Relaxed point defects in MgHg2Se3 (Imm2)

Each is one defect in a periodic cell, named by the atoms that it adds and removes. Nearby atoms may have rearranged, and its site needn't be the most stable one. Unless it was free, the lattice is the bulk crystal's, which may come from another functional.

One Se vacancy (Hg16Mg8Se23, charge +2), relaxed in r2SCAN+rVV10:
47
Lattice="8.6277 0 -6.0409 -8.6277 0 -6.0409 0 12.8651 0" pbc="T T T"
Hg -0.02 8.628 -11.94
Se 0.005 10.832 -10.49
Se 0.003 6.405 -10.439
Mg -2.163 6.43 -9.09
Mg 2.17 6.429 -9.09
Hg 2.259 10.62 -9.056
Hg -2.248 10.633 -9.047
Hg -2.69 2.135 -8.663
Hg 2.68 2.112 -8.647
Se -6.389 4.305 -7.603
Se -2.109 8.474 -7.558
Se 2.077 8.472 -7.557
Se -6.401 0.009 -7.463
Se -2.152 4.391 -7.537
Se 2.136 4.384 -7.547
Se 6.435 0.022 -7.442
Se -2.161 12.792 -7.435
Se 2.187 12.769 -7.419
Hg -4.338 8.582 -6.159
Hg 4.297 8.557 -6.156
Mg 0.009 0.004 -6.081
Hg -0.006 4.354 -5.95
Mg -4.3 12.813 -6.001
Mg 4.327 12.8 -5.99
Hg 4.283 4.45 -5.941
Hg -4.302 4.467 -5.927
Hg -0.024 8.608 -5.915
Se -4.325 2.115 -4.624
Se -0.008 2.081 -4.607
Se 4.305 2.109 -4.626
Se -4.282 10.728 -4.574
Se 4.299 10.71 -4.575
Se -0.003 10.84 -4.528
Se 0.007 6.445 -4.368
Se 4.321 6.531 -4.394
Se -4.316 6.553 -4.393
Hg -2.139 2.09 -3.079
Hg 2.113 2.096 -3.076
Mg -2.171 6.439 -3.036
Mg 2.181 6.426 -3.03
Hg -2.173 10.704 -2.991
Hg 2.177 10.686 -3.013
Se -2.253 4.314 -1.579
Se -2.107 8.504 -1.518
Se 2.077 8.498 -1.52
Hg -0.013 4.825 -0.414
Mg 0.022 12.341 -0.395

One Se vacancy (Hg16Mg8Se23, charge -2), loosely relaxed in r2SCAN+rVV10:
47
Lattice="8.6277 0 -6.0409 -8.6277 0 -6.0409 0 12.8651 0" pbc="T T T"
Hg -0.328 3.887 -11.5
Se 0.084 10.702 -10.562
Se -0.038 6.45 -10.373
Hg 1.377 1.475 -10.016
Hg -1.726 2.557 -9.579
Mg 2.137 6.382 -9
Mg -2.217 6.486 -9.016
Hg -2.079 10.906 -8.953
Hg 2.222 10.856 -8.929
Se 2.057 4.108 -7.844
Se -1.994 0.33 -7.634
Se -6.424 8.524 -7.579
Se 2.204 8.521 -7.555
Se 6.446 8.533 -7.555
Se -2.185 8.608 -7.551
Se -2.228 4.404 -7.527
Se 6.476 4.409 -7.531
Se 2.252 0.127 -7.423
Se -6.345 12.86 -7.437
Se 6.625 0.138 -7.29
Se -6.765 4.305 -7.294
Hg 4.133 4.13 -6.246
Mg 0.08 0.043 -6.104
Mg -4.102 0.118 -6.13
Hg 0.072 4.31 -6.144
Mg 4.361 0.049 -6.003
Hg -4.397 4.127 -6.022
Hg -8.605 8.467 -6.034
Hg 0.014 8.543 -6.013
Hg 4.302 8.45 -5.877
Hg -4.31 8.592 -5.878
Mg -8.428 12.825 -5.941
Se 0.029 2.106 -4.56
Se -0.026 10.819 -4.562
Se -4.389 2.015 -4.451
Se 4.314 2.115 -4.479
Se 4.396 10.775 -4.549
Se -4.227 10.896 -4.548
Se 4.243 6.262 -4.378
Se -4.339 6.391 -4.404
Se 0.02 6.403 -4.397
Hg -2.174 2.263 -3.062
Hg 2.178 10.769 -3.055
Mg -2.171 6.443 -3.037
Hg 2.146 2.252 -2.93
Mg 2.119 6.325 -2.89
Hg -2.136 10.86 -2.853

One Se vacancy (Hg16Mg8Se23, charge -1, atomic moments summing to 0.6 μB), relaxed in r2SCAN+rVV10:
47
Lattice="8.6277 0 -6.0409 -8.6277 0 -6.0409 0 12.8651 0" pbc="T T T"
Hg -0.222 3.838 -11.508
Se 0.075 10.735 -10.57
Se -0.028 6.388 -10.402
Hg 1.385 1.859 -9.817
Hg -1.719 2.444 -9.498
Mg 2.156 6.389 -9.03
Mg -2.212 6.47 -9.043
Hg -2.119 10.875 -9.014
Hg 2.233 10.806 -8.945
Se 2.064 4.137 -7.814
Se -2.029 0.283 -7.633
Se -2.186 4.367 -7.575
Se -6.414 8.511 -7.552
Se 2.19 8.512 -7.564
Se -2.18 8.596 -7.583
Se 2.182 0.171 -7.539
Se 6.528 4.332 -7.46
Se 6.438 8.524 -7.539
Se -6.384 0.026 -7.405
Se 6.602 0.1 -7.301
Se -6.719 4.293 -7.325
Hg 4.149 4.15 -6.217
Mg 0.057 0.05 -6.119
Mg -4.139 0.108 -6.12
Mg 4.311 0.077 -6.079
Hg 0.069 4.329 -6.095
Hg -4.36 4.162 -6.044
Hg -8.613 8.465 -6.04
Hg -0.003 8.569 -6.015
Hg 4.289 8.481 -5.874
Hg -4.275 8.568 -5.884
Mg -8.461 12.858 -5.93
Se 0.006 2.104 -4.561
Se -0.001 10.835 -4.565
Se 4.333 10.819 -4.578
Se -4.226 10.878 -4.552
Se -4.428 2.038 -4.47
Se 4.356 2.104 -4.497
Se 4.239 6.278 -4.394
Se -4.292 6.369 -4.389
Se 0.012 6.422 -4.393
Hg -2.199 2.197 -3.03
Hg 2.151 2.229 -2.959
Mg -2.139 6.4 -2.972
Hg 2.174 10.749 -3.001
Mg 2.119 6.336 -2.903
Hg -2.118 10.818 -2.889

One Mg vacancy (Hg16Mg7Se24, charge -2), relaxed in r2SCAN+rVV10:
47
Lattice="8.6277 0 -6.0409 -8.6277 0 -6.0409 0 12.8651 0" pbc="T T T"
Hg -0.014 8.703 -11.951
Hg 0 4.175 -11.935
Se -0.008 1.842 -10.778
Se 0.009 11.026 -10.774
Se 0.006 6.439 -10.472
Hg -2.017 2.113 -9.139
Hg 1.985 2.115 -9.13
Mg -2.147 6.431 -9.068
Mg 2.16 6.432 -9.07
Hg -1.991 10.742 -9.13
Hg 2.01 10.743 -9.13
Se -2.158 4.328 -7.596
Se 2.158 4.33 -7.596
Se -2.164 8.532 -7.593
Se 2.155 8.531 -7.591
Se -2.149 12.864 -7.438
Se 2.166 12.863 -7.438
Se 6.634 0.003 -7.251
Se -6.615 12.857 -7.251
Mg -4.347 0 -6.107
Mg 4.365 0 -6.107
Hg -0.002 4.247 -6.003
Hg -4.352 4.253 -6.035
Hg 4.353 4.259 -6.04
Hg -4.36 8.601 -6.029
Hg -0.01 8.622 -5.998
Hg 4.344 8.603 -6.03
Mg 0.008 12.863 -6.036
Se -4.325 2.059 -4.537
Se -0.003 2.065 -4.506
Se 4.306 2.063 -4.54
Se -4.31 10.801 -4.539
Se 0.005 10.8 -4.502
Se 4.326 10.802 -4.539
Se -4.302 6.427 -4.425
Se 0.007 6.432 -4.426
Se 4.316 6.429 -4.424
Mg -2.148 6.427 -3.016
Mg 2.162 6.43 -3.015
Hg -2.208 1.955 -2.903
Hg 2.192 1.954 -2.888
Hg -2.202 10.91 -2.89
Hg 2.211 10.902 -2.899
Se -2.119 4.332 -1.552
Se 2.122 4.334 -1.551
Se -2.131 8.527 -1.556
Se 2.122 8.527 -1.552

One interstitial Se atom (Hg16Mg8Se25, charge -2), relaxed in r2SCAN+rVV10:
49
Lattice="8.6277 0 -6.0409 -8.6277 0 -6.0409 0 12.8651 0" pbc="T T T"
Mg 0.088 12.693 -11.826
Se -1.165 2.046 -11.23
Se 0.08 10.338 -10.728
Se -0.06 6.346 -10.501
Se 0.747 0.242 -9.269
Mg -2.165 6.408 -9.058
Mg 2.105 6.515 -9.143
Hg -1.925 10.564 -9.052
Hg -1.975 2.097 -8.721
Hg 2.387 11.123 -8.614
Hg 2.427 2.085 -8.526
Se 2.194 8.611 -7.633
Se -2.133 4.403 -7.456
Se 2.166 4.495 -7.539
Se -2.177 8.422 -7.473
Se -6.517 12.846 -7.389
Se -2.223 12.712 -7.346
Se 2.894 0.162 -6.661
Mg 0.287 0.028 -6.554
Hg -4.434 4.189 -6.098
Hg 8.487 4.29 -6.122
Hg -4.508 8.6 -6.132
Hg 4.366 4.292 -5.961
Hg 0.069 8.557 -6.03
Hg 4.317 8.762 -5.995
Mg -4.379 12.847 -6.004
Hg 0.064 4.287 -5.892
Mg 5.151 0.47 -5.625
Se -0.153 1.935 -4.756
Se 0.121 10.894 -4.787
Se -4.452 6.415 -4.575
Se -4.428 10.741 -4.56
Se -4.376 2.068 -4.521
Se 4.54 10.919 -4.489
Se 0.017 6.456 -4.38
Se 4.342 6.542 -4.44
Se 4.24 2.398 -4.138
Hg -2.1 10.711 -3.324
Mg -2.291 6.386 -3.249
Hg 2.234 10.855 -3.152
Hg 1.887 1.96 -3.139
Hg -2.204 1.943 -2.957
Mg 2.205 6.391 -3.03
Se -2.31 4.35 -1.753
Se -2.355 8.462 -1.804
Se 2.056 8.552 -1.712
Se 2.022 4.281 -1.582
Se -1.883 12.621 -1.53
Hg -0.262 8.391 -0.264

One interstitial Mg atom (Hg16Mg9Se24, charge +2), relaxed in r2SCAN+rVV10:
49
Lattice="8.6277 0 -6.0409 -8.6277 0 -6.0409 0 12.8651 0" pbc="T T T"
Hg 0.128 8.494 -11.917
Se -0.099 10.785 -10.668
Se -0.065 2.026 -10.576
Se -0.055 6.339 -10.492
Hg 2.087 2.188 -9.081
Mg -2.175 6.44 -9.088
Mg 2.064 6.353 -9.096
Hg -2.227 10.865 -9.054
Hg -2.217 2.169 -9.012
Mg 4.286 8.673 -9.048
Hg 1.922 10.894 -9.03
Se -2.099 8.566 -7.667
Se 2.162 4.34 -7.569
Se -2.132 4.392 -7.567
Se 2.143 8.52 -7.632
Se -2.182 0.034 -7.402
Se 6.457 0.036 -7.442
Se -6.45 0.06 -7.402
Se 2.163 0.065 -7.443
Hg -4.325 8.497 -6.306
Hg -4.319 4.065 -6.189
Mg 0.002 0.028 -6.096
Mg 4.311 12.855 -6.071
Mg -4.315 -0.001 -6.016
Hg 0.024 4.185 -6.033
Hg 4.307 4.218 -6.019
Hg 8.592 4.168 -6.039
Hg -0.198 8.521 -5.859
Hg 4.292 8.506 -5.865
Se -4.353 10.703 -4.551
Se 0.077 10.801 -4.617
Se 4.277 10.785 -4.574
Se -0.007 2.04 -4.531
Se 4.295 2.042 -4.547
Se -4.335 2.068 -4.519
Se 0.026 6.357 -4.451
Se 4.304 6.357 -4.406
Se -4.326 6.49 -4.414
Mg 2.152 6.438 -3.052
Hg -2.016 10.899 -3.061
Hg -2.161 2.17 -3.004
Hg 2.151 2.18 -3.002
Mg -2.091 6.363 -3.046
Hg 2.172 10.856 -2.957
Se -2.188 8.537 -1.595
Se 2.065 8.551 -1.613
Se -2.179 4.345 -1.527
Se 2.116 4.39 -1.528
Mg -0.004 0.013 -0.06

One interstitial Hg atom (Hg17Mg8Se24, charge +2), loosely relaxed in r2SCAN+rVV10:
49
Lattice="8.6277 0 -6.0409 -8.6277 0 -6.0409 0 12.8651 0" pbc="T T T"
Se -0.294 10.779 -10.822
Se -0.054 2.102 -10.712
Se 0.031 6.452 -10.536
Hg 2.135 2.398 -9.362
Mg 2.179 6.443 -9.201
Hg -2.162 2.339 -9.137
Mg -2.076 6.41 -9.131
Hg -2.256 10.852 -8.817
Se -2.054 8.515 -7.678
Se -2.096 4.419 -7.56
Se 2.171 4.382 -7.648
Se 6.417 4.421 -7.563
Hg 2.152 10.63 -7.629
Se -2.047 0.194 -7.511
Se 6.376 0.196 -7.512
Se 2.162 0.236 -7.433
Se -6.463 12.832 -7.43
Se 2.145 8.207 -7.301
Mg -4.208 0.068 -6.203
Hg -4.262 8.442 -6.244
Hg -4.305 4.328 -6.1
Hg 0.061 4.26 -6.052
Mg 0.002 0.086 -6.006
Mg 4.326 0.079 -6.011
Hg 4.271 4.253 -6.036
Hg -0.201 8.459 -5.803
Hg 4.489 8.452 -5.826
Se -3.995 10.776 -4.783
Se -4.284 2.095 -4.663
Se -0.055 10.811 -4.584
Se 4.386 10.803 -4.589
Hg -6.457 10.854 -4.593
Se 0.032 2.121 -4.514
Se 4.269 2.109 -4.51
Se -4.312 6.464 -4.506
Se -0.008 6.323 -4.351
Se 4.351 6.326 -4.351
Hg -2.177 2.342 -3.106
Mg -2.209 6.412 -3.093
Hg 2.168 10.798 -3.128
Mg 2.171 6.464 -3.042
Hg 2.145 2.144 -2.914
Hg -2.044 10.851 -2.771
Se 2.167 4.394 -1.56
Se -2.256 8.514 -1.635
Se 2.148 8.585 -1.621
Mg -0.091 0.067 -0.163
Hg -0.066 8.431 -0.18
Hg 0.001 4.333 -0.075

Se in place of one Mg atom (Hg16Mg7Se25, charge +2), loosely relaxed in r2SCAN+rVV10:
48
Lattice="8.6277 0 -6.0409 -8.6277 0 -6.0409 0 12.8651 0" pbc="T T T"
Se 0.014 0.006 -12.019
Se -0.012 2.034 -10.568
Se 0.005 10.834 -10.57
Se 0.008 6.43 -10.449
Mg -2.167 6.431 -9.103
Mg 2.184 6.431 -9.102
Hg -2.33 2.134 -8.976
Hg 2.293 2.106 -8.989
Hg 2.307 10.728 -8.983
Hg -2.307 10.757 -8.988
Se 2.113 4.345 -7.616
Se -2.109 4.357 -7.601
Se -2.123 8.518 -7.618
Se 2.098 8.506 -7.602
Se 6.424 4.346 -7.527
Se -6.424 4.351 -7.538
Se -6.431 8.511 -7.525
Se 6.421 8.504 -7.534
Se -6.405 12.86 -7.505
Se 6.436 12.855 -7.496
Se -2.142 0.006 -7.43
Se 2.167 12.856 -7.43
Mg 0.013 0.002 -6.064
Mg -4.279 0.004 -6.025
Hg 0.009 4.328 -5.986
Hg 4.22 4.327 -6.012
Hg -4.235 4.354 -6.012
Hg -4.235 8.544 -6.008
Hg -0.027 8.53 -5.988
Hg 4.218 8.51 -6.018
Mg 4.302 12.859 -6.023
Se -4.289 2.098 -4.583
Se -0.017 2.076 -4.577
Se 4.264 2.082 -4.572
Se -4.269 10.786 -4.566
Se 0.011 10.786 -4.583
Se 4.282 10.764 -4.583
Se -4.274 6.444 -4.4
Se 0.009 6.431 -4.38
Se 4.291 6.423 -4.401
Hg -2.145 2.226 -3.026
Hg 2.097 2.228 -3.03
Mg -2.139 6.422 -3
Mg 2.158 6.436 -3.002
Hg -2.102 10.619 -3.033
Hg 2.13 10.621 -3.032
Hg 0.004 4.386 -0.069
Hg -0.012 8.481 -0.061

Se in place of one Mg atom (Hg16Mg7Se25, charge -2), loosely relaxed in r2SCAN+rVV10:
48
Lattice="8.6277 0 -6.0409 -8.6277 0 -6.0409 0 12.8651 0" pbc="T T T"
Hg -0.022 4.142 -11.911
Hg 0.147 8.726 -11.794
Se 0.16 11.054 -10.681
Se 0.054 1.98 -10.474
Se 0.05 6.419 -10.434
Mg 2.226 6.405 -9.073
Hg -1.893 10.781 -9.121
Hg -2.09 2.184 -8.988
Mg -2.097 6.434 -9.035
Hg 2.134 10.768 -9.01
Hg 2.141 1.966 -8.889
Se 2.234 4.338 -7.571
Se -2.109 8.549 -7.604
Se 2.268 8.476 -7.583
Se -2.16 4.401 -7.488
Se -2.153 12.858 -7.389
Se -6.631 12.761 -7.19
Se 2.231 12.801 -7.219
Se 7.073 0.536 -6.361
Hg -4.448 4.415 -6.067
Hg 0.071 8.522 -6.088
Hg -4.358 8.599 -6.14
Mg -4.351 12.814 -6.063
Hg 4.368 4.233 -5.971
Hg 0.074 4.27 -6.027
Hg 4.406 8.603 -6.011
Mg -0.009 12.855 -6.001
Mg 4.577 0.078 -5.939
Se -4.484 2.148 -4.691
Se -4.29 10.701 -4.59
Se 0.219 10.717 -4.595
Se 0.139 2.081 -4.523
Se 4.433 10.782 -4.511
Se 4.257 2.119 -4.379
Se 0.017 6.422 -4.423
Se 4.38 6.426 -4.397
Se -4.247 6.488 -4.408
Hg -2.193 2.275 -3.356
Hg -1.944 10.412 -3.152
Mg 2.186 6.419 -3.073
Mg -2.111 6.379 -2.98
Hg 2.362 10.869 -2.862
Hg 2.223 1.932 -2.685
Se -2.859 12.73 -2.252
Se 2.039 4.379 -1.558
Se 2.108 8.48 -1.584
Se -2.126 4.264 -1.541
Se -2.001 8.416 -1.438

Se in place of one Mg atom (Hg16Mg7Se25, charge +1, atomic moments summing to 0.7 μB), relaxed in r2SCAN+rVV10:
48
Lattice="8.6277 0 -6.0409 -8.6277 0 -6.0409 0 12.8651 0" pbc="T T T"
Se -0.032 2.157 -10.498
Se 0.009 6.429 -10.469
Se -0.014 10.715 -10.518
Mg -2.145 6.435 -9.091
Mg 2.163 6.436 -9.088
Hg -2.353 2.139 -8.99
Hg 2.217 2.157 -8.979
Hg 2.229 10.677 -8.986
Hg -2.34 10.781 -8.989
Se -2.133 4.364 -7.588
Se 2.153 4.379 -7.565
Se -6.445 8.513 -7.565
Se -2.136 8.525 -7.616
Se -6.313 12.837 -7.591
Se 2.134 8.479 -7.548
Se 2.177 12.854 -7.459
Se -2.112 0.018 -7.423
Se 6.509 0.014 -7.383
Mg 0.054 0 -6.058
Mg 4.326 12.86 -6.079
Mg -4.259 0.001 -6.036
Hg -4.278 4.34 -6.018
Hg 0.007 4.313 -6.002
Hg 4.317 4.337 -6.015
Hg -0.032 8.541 -5.993
Hg 4.321 8.483 -6.033
Hg -4.267 8.55 -6.025
Se -8.149 12.862 -5.707
Se -4.343 2.097 -4.587
Se -0.086 2.077 -4.578
Se 4.249 2.078 -4.593
Se -4.319 10.777 -4.575
Se -0.074 10.786 -4.58
Se 4.28 10.76 -4.618
Se -4.306 6.445 -4.412
Se 0.001 6.427 -4.393
Se 4.31 6.421 -4.38
Hg 2.051 2.205 -3.081
Hg 2.088 10.614 -3.118
Hg -2.238 2.054 -2.97
Mg -2.157 6.429 -3.032
Mg 2.15 6.426 -3.014
Hg -2.209 10.835 -2.956
Se -2.191 4.332 -1.564
Se -2.188 8.537 -1.578
Se 2.181 4.336 -1.527
Hg -0.025 4.358 -0.08
Hg -0.034 8.482 -0.09

Se in place of one Mg atom (Hg16Mg7Se25, charge -1, atomic moments summing to 0.6 μB), loosely relaxed in r2SCAN+rVV10:
48
Lattice="8.6277 0 -6.0409 -8.6277 0 -6.0409 0 12.8651 0" pbc="T T T"
Hg 0.036 4.184 -11.922
Hg 0.092 8.706 -11.9
Se 0.043 1.96 -10.555
Se 0.126 10.964 -10.605
Se 0.033 6.437 -10.457
Mg 2.197 6.422 -9.087
Hg -1.959 10.714 -9.059
Hg 2.163 2.01 -8.971
Hg -2.068 2.206 -9.013
Mg -2.107 6.437 -9.046
Hg 2.204 10.83 -8.973
Se 2.194 4.339 -7.604
Se -2.132 8.514 -7.551
Se 2.21 8.505 -7.607
Se -2.138 4.394 -7.504
Se -2.141 0.005 -7.431
Se 2.19 12.86 -7.252
Se -6.591 12.821 -7.197
Se 7.223 0.094 -6.248
Hg -4.404 4.404 -6.074
Hg -4.371 8.539 -6.078
Mg -4.312 12.851 -6.095
Mg -0.038 -0.001 -6.004
Mg 4.496 0.014 -5.954
Hg 0.072 4.28 -6.004
Hg 4.301 4.268 -5.993
Hg 0.058 8.54 -6.043
Hg 4.319 8.584 -6.013
Se -4.398 2.137 -4.659
Se -4.307 10.74 -4.604
Se 0.208 10.753 -4.561
Se 0.149 2.082 -4.519
Se 4.322 2.106 -4.463
Se 4.403 10.755 -4.502
Se 0.023 6.427 -4.404
Se 4.365 6.428 -4.401
Se -4.248 6.456 -4.378
Hg -2.143 2.384 -3.306
Hg -2.011 10.392 -3.262
Mg -2.101 6.402 -2.961
Mg 2.189 6.428 -3.049
Hg 2.282 1.94 -2.759
Hg 2.36 10.894 -2.825
Se -2.803 12.813 -2.142
Se 2.09 4.357 -1.566
Se 2.124 8.502 -1.57
Se -2.121 4.308 -1.487
Se -2.077 8.483 -1.462

Mg in place of one Se atom (Hg16Mg9Se23, charge +2), loosely relaxed in r2SCAN+rVV10:
48
Lattice="8.6277 0 -6.0409 -8.6277 0 -6.0409 0 12.8651 0" pbc="T T T"
Se -0.043 6.216 -10.481
Se -0.091 10.773 -10.527
Hg -0.854 1.429 -9.78
Hg 2.193 10.594 -9.194
Mg -0.067 4.033 -9.088
Mg -2.276 6.383 -9.069
Mg 2.204 6.382 -9.13
Hg -2.271 10.739 -8.842
Hg 2.709 1.98 -8.665
Se -2.257 4.118 -7.777
Se 6.231 4.28 -7.66
Se -2.153 0.134 -7.564
Se 2.024 4.296 -7.59
Se -2.155 8.439 -7.58
Se 2.048 8.454 -7.637
Se 6.358 8.451 -7.552
Se 2.107 12.682 -7.411
Se 6.435 12.817 -7.375
Se -6.54 12.86 -7.433
Mg -4.307 0.051 -6.201
Hg 4.134 8.636 -6.06
Mg -0.116 12.828 -6.076
Mg 8.608 12.785 -6.052
Hg -4.297 8.704 -6.047
Hg -0.05 8.667 -5.98
Mg 4.252 12.815 -6
Hg -4.53 4.333 -5.903
Hg -0.452 4.508 -5.93
Hg 4.477 4.085 -5.573
Se -0.026 2.126 -4.686
Se -4.239 2.057 -4.593
Se -4.264 10.884 -4.592
Se 4.269 6.441 -4.504
Se -4.314 6.501 -4.495
Se 4.296 10.731 -4.505
Se -0.015 10.82 -4.495
Se 4.547 1.859 -4.359
Se -0.022 6.498 -4.349
Hg 2.17 1.867 -3.313
Mg 2.191 6.329 -3.054
Mg -2.227 6.41 -3.052
Hg -2.003 1.974 -2.989
Hg -2.172 10.658 -2.954
Hg 2.158 10.669 -2.944
Se 2.203 4.164 -1.684
Se 2.16 8.411 -1.529
Hg -0.07 4.708 -0.646
Hg -0.041 8.882 -0.22

Mg in place of one Se atom (Hg16Mg9Se23, charge +4), relaxed in r2SCAN+rVV10:
48
Lattice="8.6277 0 -6.0409 -8.6277 0 -6.0409 0 12.8651 0" pbc="T T T"
Se 0.013 6.251 -10.477
Se 0.009 10.736 -10.519
Mg -2.262 6.47 -9.142
Mg 2.281 6.481 -9.136
Hg -2.256 10.545 -9.134
Hg 2.267 10.531 -9.112
Mg 0.016 4.258 -8.908
Hg -2.776 1.964 -8.724
Hg 2.776 1.984 -8.716
Se -2.144 4.299 -7.635
Se 2.163 4.317 -7.619
Se -2.094 8.446 -7.59
Se 2.039 8.443 -7.575
Se -2.143 12.694 -7.49
Se 2.173 12.7 -7.49
Se -6.407 12.78 -7.462
Se 6.449 12.815 -7.44
Hg -4.297 8.682 -6.201
Hg 4.251 8.663 -6.22
Mg -4.277 12.744 -6.072
Mg 4.306 12.736 -6.07
Mg 0.016 12.812 -6.144
Hg -0.051 8.671 -5.941
Hg -4.585 4.381 -5.756
Hg -0.009 4.353 -5.763
Hg 4.59 4.349 -5.734
Se -4.236 2.042 -4.676
Se -0.015 2.015 -4.659
Se 4.216 2.02 -4.662
Se -4.259 10.726 -4.567
Se 4.262 10.708 -4.58
Se -4.267 6.565 -4.506
Se 4.289 6.559 -4.515
Se 0.007 10.842 -4.528
Se 0.009 6.501 -4.386
Hg 2.037 1.936 -3.059
Hg -2.084 1.971 -3.059
Mg -2.18 6.376 -3.093
Mg 2.205 6.366 -3.103
Hg 2.153 10.587 -3.01
Hg -2.14 10.651 -3.005
Se 2.291 4.23 -1.669
Se -2.274 4.251 -1.652
Se -2.171 8.424 -1.572
Se 2.136 8.389 -1.547
Hg 0.017 4.764 -0.608
Mg 0.024 12.364 -0.335
Hg -0.032 8.802 -0.154

Mg in place of one Se atom (Hg16Mg9Se23, charge -2), relaxed in r2SCAN+rVV10:
48
Lattice="8.6277 0 -6.0409 -8.6277 0 -6.0409 0 12.8651 0" pbc="T T T"
Hg -0.011 8.48 -12.019
Mg -0.017 0.568 -11.877
Hg -0.006 3.639 -11.593
Se 0.003 11.001 -10.605
Se 0 6.398 -10.48
Hg 1.846 1.811 -10.082
Hg -1.849 1.804 -10.023
Mg -2.148 6.344 -9.109
Mg 2.153 6.339 -9.107
Hg -2.192 10.638 -9.006
Hg 2.174 10.62 -8.995
Mg -0.002 0.204 -8.847
Se -2.09 4.109 -7.893
Se 2.087 4.099 -7.898
Se -2.209 8.425 -7.561
Se -6.537 4.596 -7.463
Se 2.189 8.417 -7.549
Se -6.44 8.599 -7.525
Se 6.436 8.615 -7.542
Se 6.479 0.237 -7.356
Se 6.546 4.6 -7.446
Se -6.485 0.224 -7.344
Se -2.002 12.685 -7.213
Se 2.006 12.704 -7.238
Hg -4.177 4.289 -6.334
Hg -0.001 4.277 -6.287
Hg 4.163 4.31 -6.339
Hg -0.022 8.451 -6.05
Mg -4.256 0.144 -6.023
Mg 4.255 0.159 -6.026
Hg -4.325 8.601 -5.855
Hg 4.323 8.618 -5.879
Mg 0.011 12.72 -5.612
Se -4.129 2.237 -4.605
Se 4.139 2.251 -4.609
Se 0.007 2.161 -4.528
Se 0.009 6.326 -4.452
Se 4.3 6.4 -4.467
Se -4.303 10.904 -4.497
Se 4.288 10.911 -4.507
Se -4.28 6.381 -4.449
Se 0.009 10.564 -4.331
Mg 2.182 6.519 -3.055
Mg -2.157 6.519 -3.048
Hg -2.091 2.493 -2.923
Hg 2.108 2.466 -2.914
Hg -2.169 10.932 -2.824
Hg 2.178 10.913 -2.798

Mg in place of one Se atom (Hg16Mg9Se23, charge +1, atomic moments summing to 0.6 μB), relaxed in r2SCAN+rVV10:
48
Lattice="8.6277 0 -6.0409 -8.6277 0 -6.0409 0 12.8651 0" pbc="T T T"
Mg -0.036 12.791 -12.006
Se -0.031 10.733 -10.498
Se 0.013 6.234 -10.395
Hg -1.321 1.574 -9.899
Hg 1.737 1.842 -9.423
Mg 0.025 3.995 -9.088
Mg -2.236 6.351 -8.998
Mg 2.266 6.4 -9.027
Hg 2.224 10.721 -9.021
Hg -2.26 10.751 -8.91
Se -2.138 4.122 -7.702
Se 2.15 4.27 -7.579
Se 6.329 4.278 -7.633
Se -2.16 8.463 -7.578
Se 2.122 8.489 -7.586
Se 6.368 8.457 -7.561
Se -2.121 0.115 -7.546
Se 2.127 12.847 -7.449
Se 6.479 12.832 -7.382
Se -6.528 -0.001 -7.342
Mg -4.251 0.037 -6.15
Mg 4.27 0.029 -6.066
Mg -0.043 12.802 -6.092
Hg -0.096 4.415 -5.966
Hg -4.288 8.618 -5.986
Hg -0.028 8.594 -5.999
Hg 4.203 8.592 -5.952
Hg -4.39 4.162 -5.888
Hg 4.322 4.105 -5.812
Se -0.006 2.072 -4.636
Se -4.292 10.836 -4.582
Se -4.374 1.975 -4.485
Se -4.296 6.404 -4.49
Se 4.323 6.393 -4.457
Se -0.014 10.781 -4.51
Se 4.286 10.804 -4.536
Se 4.502 1.95 -4.4
Se 0.003 6.469 -4.348
Hg 2.164 1.92 -3.172
Hg -2.108 1.998 -3.061
Mg -2.197 6.396 -3.051
Mg 2.208 6.379 -3.053
Hg -2.181 10.704 -2.971
Hg 2.15 10.738 -2.954
Se 2.262 4.23 -1.638
Se 2.19 8.453 -1.533
Hg -0.001 4.735 -0.53
Hg -0.033 8.877 -0.239

Mg in place of one Se atom (Hg16Mg9Se23, charge -1, atomic moments summing to 0.6 μB), loosely relaxed in r2SCAN+rVV10:
48
Lattice="8.6277 0 -6.0409 -8.6277 0 -6.0409 0 12.8651 0" pbc="T T T"
Mg 0.019 0.286 -11.982
Hg 0.001 4.058 -11.611
Se -0.013 10.96 -10.534
Se 0.004 6.576 -10.342
Hg 1.785 1.814 -10.227
Hg -1.642 2.163 -10.224
Mg -2.206 6.393 -9.052
Mg 2.21 6.356 -9.04
Hg 2.235 10.644 -8.959
Hg -2.268 10.657 -8.953
Mg -0.001 0.217 -8.922
Se -2.093 4.14 -7.879
Se 2.105 4.076 -7.905
Se -2.225 8.468 -7.511
Se 2.198 8.45 -7.518
Se -6.412 8.583 -7.53
Se 6.379 8.594 -7.53
Se -6.452 0.158 -7.368
Se -6.542 4.465 -7.38
Se 6.502 4.55 -7.402
Se -2.011 12.862 -7.375
Se 6.471 0.211 -7.35
Se 2.003 12.808 -7.324
Hg -4.119 4.208 -6.252
Hg 0.025 4.287 -6.312
Hg 4.099 4.201 -6.234
Mg -4.22 0.138 -6.051
Mg 4.23 0.149 -6.041
Hg -0.015 8.448 -6.017
Hg -4.323 8.573 -5.796
Hg 4.279 8.554 -5.8
Mg -0.02 12.754 -5.703
Se -4.13 2.174 -4.545
Se -0.004 2.162 -4.548
Se 4.214 2.167 -4.51
Se -4.287 10.905 -4.517
Se 4.279 10.892 -4.536
Se -4.273 6.343 -4.432
Se 0.006 6.311 -4.435
Se 4.255 6.333 -4.41
Se -0.024 10.612 -4.38
Hg 2.092 2.385 -2.957
Mg 2.132 6.45 -2.978
Mg -2.146 6.486 -3.022
Hg -2.062 2.469 -2.917
Hg 2.161 10.879 -2.865
Hg -2.181 10.913 -2.819
Hg -0.021 8.415 -0.101
